Relaxed structures: Pm-3m ZrRh3(111) on Fm-3m Rb2O(111)

3 cells of ZrRh3(111) on 4 of Rb2O(111), with [11-2] along [10-1]; the film is strained by −1.3% and −1.3% in the plane and +0.9% along its normal. The learned potential PET-MAD placed the film on the substrate, for up to three pairs of terminations. DFT then relaxed up to 6 Å on each side of the interface, with the rest of the substrate held and the rest of the film rigid, and the same atoms of each slab alone.

The interface (20 O, 40 Rb, 54 Rh and 18 Zr atoms), relaxed in r2SCAN+rVV10:
132
Lattice="9.4834 0 0 -4.7417 8.2129 0 0 0 46.08" pbc="T T F"
Rb 2.376 1.365 6.831
Rb 7.118 1.365 6.831
Rb 0.005 5.471 6.831
Rb 4.747 5.471 6.831
O -0.007 2.737 8
O 4.735 2.737 8
O -2.378 6.844 8
O 2.364 6.844 8
Rb -2.368 4.105 8.948
Rb 2.374 4.105 8.948
Rb -4.739 8.211 8.948
Rb 0.003 8.211 8.948
Rb 0 2.737 10.913
Rb 4.742 2.737 10.913
Rb -2.371 6.843 10.913
Rb 2.371 6.843 10.913
O 0 0 11.894
O 4.742 0 11.894
O -2.371 4.106 11.894
O 2.371 4.106 11.894
Rb 2.371 1.369 12.862
Rb 7.113 1.369 12.862
Rb 0 5.475 12.862
Rb 4.742 5.475 12.862
Rb 0 0 14.798
Rb 4.742 0 14.798
Rb -2.371 4.106 14.798
Rb 2.371 4.106 14.798
O 2.371 1.369 15.766
O 7.113 1.369 15.766
O 0 5.475 15.766
O 4.742 5.475 15.766
Rb 0 2.738 16.734
Rb 4.742 2.738 16.734
Rb -2.371 6.844 16.734
Rb 2.371 6.844 16.734
Rb 2.371 1.369 18.67
Rb 7.113 1.369 18.67
Rb 0 5.475 18.67
Rb 4.742 5.475 18.67
O 0 2.738 19.637
O 4.742 2.738 19.637
O -2.371 6.844 19.637
O 2.371 6.844 19.637
Rb -0.003 0.01 20.625
Rb 2.38 4.098 20.626
Rb 7.112 4.106 20.643
Rb -0.01 8.208 20.625
Rb 4.771 2.724 22.649
Rb -0.005 2.767 22.648
Rb -2.4 6.824 22.642
Rb 2.365 6.838 22.633
O -0.003 0.021 23.369
O 2.39 4.087 23.37
O 7.112 4.105 23.449
O -0.025 8.197 23.367
Rb 2.37 1.363 24.631
Rb 7.16 1.357 24.738
Rb 4.709 5.436 24.738
Rb -0.036 5.514 24.738
Rh 2.339 4.095 27.948
Rh 4.706 8.193 27.948
Rh 7.069 1.354 28
Rh -0.032 2.728 27.991
Rh 4.716 2.72 27.963
Zr 7.08 4.086 28.034
Rh -0.025 5.451 28.001
Rh 4.716 5.469 28.025
Rh -2.41 6.824 27.963
Rh -0.029 8.198 27.976
Zr 2.334 1.346 28.127
Zr 2.336 6.824 28.066
Rh 0.748 1.347 30.249
Zr 5.494 1.35 30.213
Rh 3.126 2.718 30.244
Rh 7.867 2.722 30.236
Zr 0.761 4.086 30.213
Rh 5.502 4.082 30.235
Rh -1.623 5.447 30.231
Rh 3.123 5.454 30.239
Rh 0.757 6.826 30.24
Zr 5.5 6.831 30.216
Rh -1.612 8.185 30.248
Rh 3.126 8.185 30.235
Rh 3.921 1.347 32.504
Zr 8.656 1.35 32.538
Rh 1.543 2.72 32.504
Rh 6.287 2.716 32.5
Rh -0.822 4.084 32.5
Zr 3.92 4.09 32.538
Rh 1.545 5.454 32.502
Rh 6.284 5.456 32.5
Zr -0.823 6.822 32.538
Rh 3.92 6.822 32.502
Rh -3.197 8.191 32.505
Rh 1.542 8.194 32.502
Zr 2.334 1.345 34.783
Rh 7.076 1.345 34.782
Rh -0.037 2.714 34.783
Rh 4.706 2.713 34.783
Rh 2.334 4.082 34.782
Zr 7.076 4.082 34.783
Rh -0.036 5.451 34.783
Rh 4.704 5.452 34.783
Rh -2.408 6.82 34.782
Zr 2.334 6.82 34.783
Rh -0.037 8.189 34.783
Rh 4.706 8.188 34.783
Rh 0.75 1.345 37.055
Zr 5.492 1.346 37.054
Rh 3.126 2.717 37.055
Rh 7.869 2.709 37.056
Zr 0.751 4.084 37.054
Rh 5.492 4.082 37.055
Rh 3.127 5.447 37.056
Rh -1.616 5.454 37.055
Rh 0.751 6.82 37.055
Zr 5.492 6.822 37.054
Rh -1.615 8.185 37.056
Rh 3.126 8.192 37.055
Rh 3.926 1.343 39.281
Zr 8.659 1.343 39.263
Rh 1.541 2.721 39.278
Rh 6.282 2.705 39.28
Rh -0.816 4.08 39.281
Zr 3.918 4.08 39.263
Rh 1.54 5.443 39.28
Rh 6.283 5.459 39.278
Zr -0.824 6.818 39.263
Rh 3.926 6.818 39.281
Rh -3.201 8.18 39.28
Rh 1.541 8.197 39.278

The strained slab of Pm-3m ZrRh3(111) alone (54 Rh and 18 Zr atoms), relaxed in r2SCAN+rVV10:
72
Lattice="9.4834 0 0 -4.7417 8.2129 0 0 0 25.6" pbc="T T F"
Rh 7.075 1.354 7.147
Rh 4.713 2.719 7.147
Rh 2.334 4.092 7.147
Rh -0.029 5.456 7.147
Rh -2.408 6.829 7.147
Rh 4.713 8.194 7.147
Zr 2.338 1.347 7.189
Rh -0.028 2.727 7.172
Zr 7.08 4.086 7.189
Rh 4.713 5.465 7.171
Zr 2.338 6.823 7.189
Rh -0.028 8.202 7.171
Rh 0.762 1.349 9.385
Zr 5.499 1.354 9.384
Rh 3.121 2.708 9.38
Rh 7.865 2.723 9.385
Zr 0.758 4.091 9.384
Rh 5.503 4.087 9.385
Rh -1.621 5.446 9.381
Rh 3.123 5.46 9.385
Rh 0.762 6.824 9.385
Zr 5.5 6.829 9.384
Rh -1.618 8.198 9.385
Rh 3.12 8.183 9.38
Rh 3.919 1.348 11.654
Zr 8.659 1.352 11.688
Rh 1.544 2.719 11.654
Rh 6.289 2.72 11.656
Rh -0.823 4.086 11.655
Zr 3.918 4.089 11.688
Rh 1.547 5.458 11.656
Rh 6.286 5.457 11.654
Zr -0.824 6.827 11.688
Rh 3.919 6.824 11.654
Rh -3.194 8.196 11.656
Rh 1.544 8.194 11.654
Zr 2.335 1.348 13.935
Rh 7.077 1.348 13.934
Rh -0.036 2.717 13.935
Rh 4.707 2.717 13.935
Rh 2.335 4.086 13.934
Zr 7.077 4.086 13.935
Rh -0.035 5.454 13.935
Rh 4.706 5.455 13.935
Rh -2.406 6.823 13.934
Zr 2.335 6.824 13.935
Rh -0.036 8.193 13.935
Rh 4.707 8.192 13.935
Rh 0.752 1.348 16.207
Zr 5.494 1.35 16.205
Rh 3.127 2.72 16.207
Rh 7.87 2.713 16.208
Zr 0.752 4.087 16.205
Rh 5.494 4.086 16.207
Rh -1.615 5.458 16.207
Rh 3.128 5.45 16.208
Rh 0.752 6.823 16.207
Zr 5.494 6.825 16.205
Rh -1.613 8.188 16.208
Rh 3.127 8.195 16.207
Rh 3.927 1.346 18.433
Zr 8.661 1.346 18.414
Rh 1.542 2.725 18.43
Rh 6.283 2.709 18.432
Rh -0.814 4.084 18.433
Zr 3.919 4.084 18.414
Rh 1.542 5.446 18.432
Rh 6.284 5.462 18.43
Zr -0.822 6.822 18.414
Rh 3.927 6.822 18.433
Rh -3.2 8.184 18.432
Rh 1.543 8.2 18.43
